Relaxed structures: Fm-3m Pt(110) on Cmc21 Sr2Nb2O7(010)

2 cells of Pt(110) on 1 of Sr2Nb2O7(010), with [001] along [100]; the film is strained by +2.6% and +0.7% in the plane and −1.6% along its normal. The learned potential PET-MAD placed the film on the substrate, for up to three pairs of terminations. DFT then relaxed up to 6 Å on each side of the interface, with the rest of the substrate held and the rest of the film rigid, and the same atoms of each slab alone.

The interface (Nb8O28Pt18Sr8), relaxed in r2SCAN+rVV10:
62
Lattice="3.9609 0 0 0 5.7132 0 0 0 50.4" pbc="T T F"
O 0.002 1.044 6.533
O 0.003 3.892 6.911
Sr 1.982 2.408 7.222
Nb 0.004 5.456 7.805
O 1.982 5.666 8.187
O 0.002 1.749 9.214
O 0.002 4.607 9.759
Nb 0.012 2.877 10.669
Sr 1.985 0.021 10.821
O 1.982 2.993 10.904
O 0 1.424 12.01
O 0 4.28 12.426
O 1.98 0.142 13.521
Sr 1.98 2.875 13.596
Nb 0 0.006 13.772
O 0 1.74 14.69
O 0 4.558 15.193
O 1.98 2.883 16.245
Nb 0 2.689 16.548
O 0 1.18 17.559
Sr 1.98 5.352 17.716
O 0 3.9 17.961
O 1.98 1.043 19.802
Sr 0 2.495 20.047
O 1.98 4.036 20.203
Nb 1.98 5.546 21.215
O 0 0.026 21.517
O 1.98 1.701 22.57
O 1.98 4.597 23.073
Nb 1.98 2.863 23.991
Sr 0 0.018 24.167
O 0 2.998 24.242
O 1.98 1.424 25.337
O 1.98 4.28 25.753
O 0 0.156 26.834
Sr 0 2.891 26.93
Nb 1.98 0.025 27.085
O 1.981 1.74 28.031
O 1.981 4.561 28.493
O 0 2.895 29.561
Nb 1.979 2.754 29.862
O 1.98 1.271 30.945
Sr 3.96 5.486 31.02
O 1.98 4.052 31.197
Pt 1.978 1.273 33.26
Pt 1.978 4.096 33.298
Pt 3.958 2.682 34.481
Pt 3.958 5.553 34.453
Pt 1.978 1.262 35.862
Pt 1.978 4.127 35.861
Pt 3.958 2.7 37.239
Pt 3.958 5.554 37.235
Pt 1.977 1.27 38.597
Pt 1.977 4.127 38.597
Pt 3.958 2.698 39.932
Pt 3.958 5.555 39.932
Pt 1.979 1.271 41.28
Pt 1.979 4.127 41.28
Pt 0.004 2.699 42.78
Pt 0.004 5.556 42.78
Pt 1.986 1.269 43.905
Pt 1.986 4.126 43.905

The strained slab of Fm-3m Pt(110) alone (Pt18), relaxed in r2SCAN+rVV10:
18
Lattice="3.9609 0 0 0 5.7132 0 0 0 24" pbc="T T F"
Pt 1.984 1.301 6.703
Pt 1.984 4.158 6.703
Pt 0.002 2.727 7.82
Pt 0.002 5.584 7.82
Pt 1.978 1.293 9.327
Pt 1.978 4.149 9.327
Pt 3.958 2.72 10.634
Pt 3.958 5.576 10.634
Pt 1.977 1.292 12.014
Pt 1.977 4.149 12.014
Pt 3.957 2.72 13.349
Pt 3.957 5.577 13.349
Pt 1.979 1.293 14.697
Pt 1.979 4.149 14.697
Pt 0.004 2.721 16.197
Pt 0.004 5.578 16.197
Pt 1.985 1.291 17.322
Pt 1.985 4.148 17.322
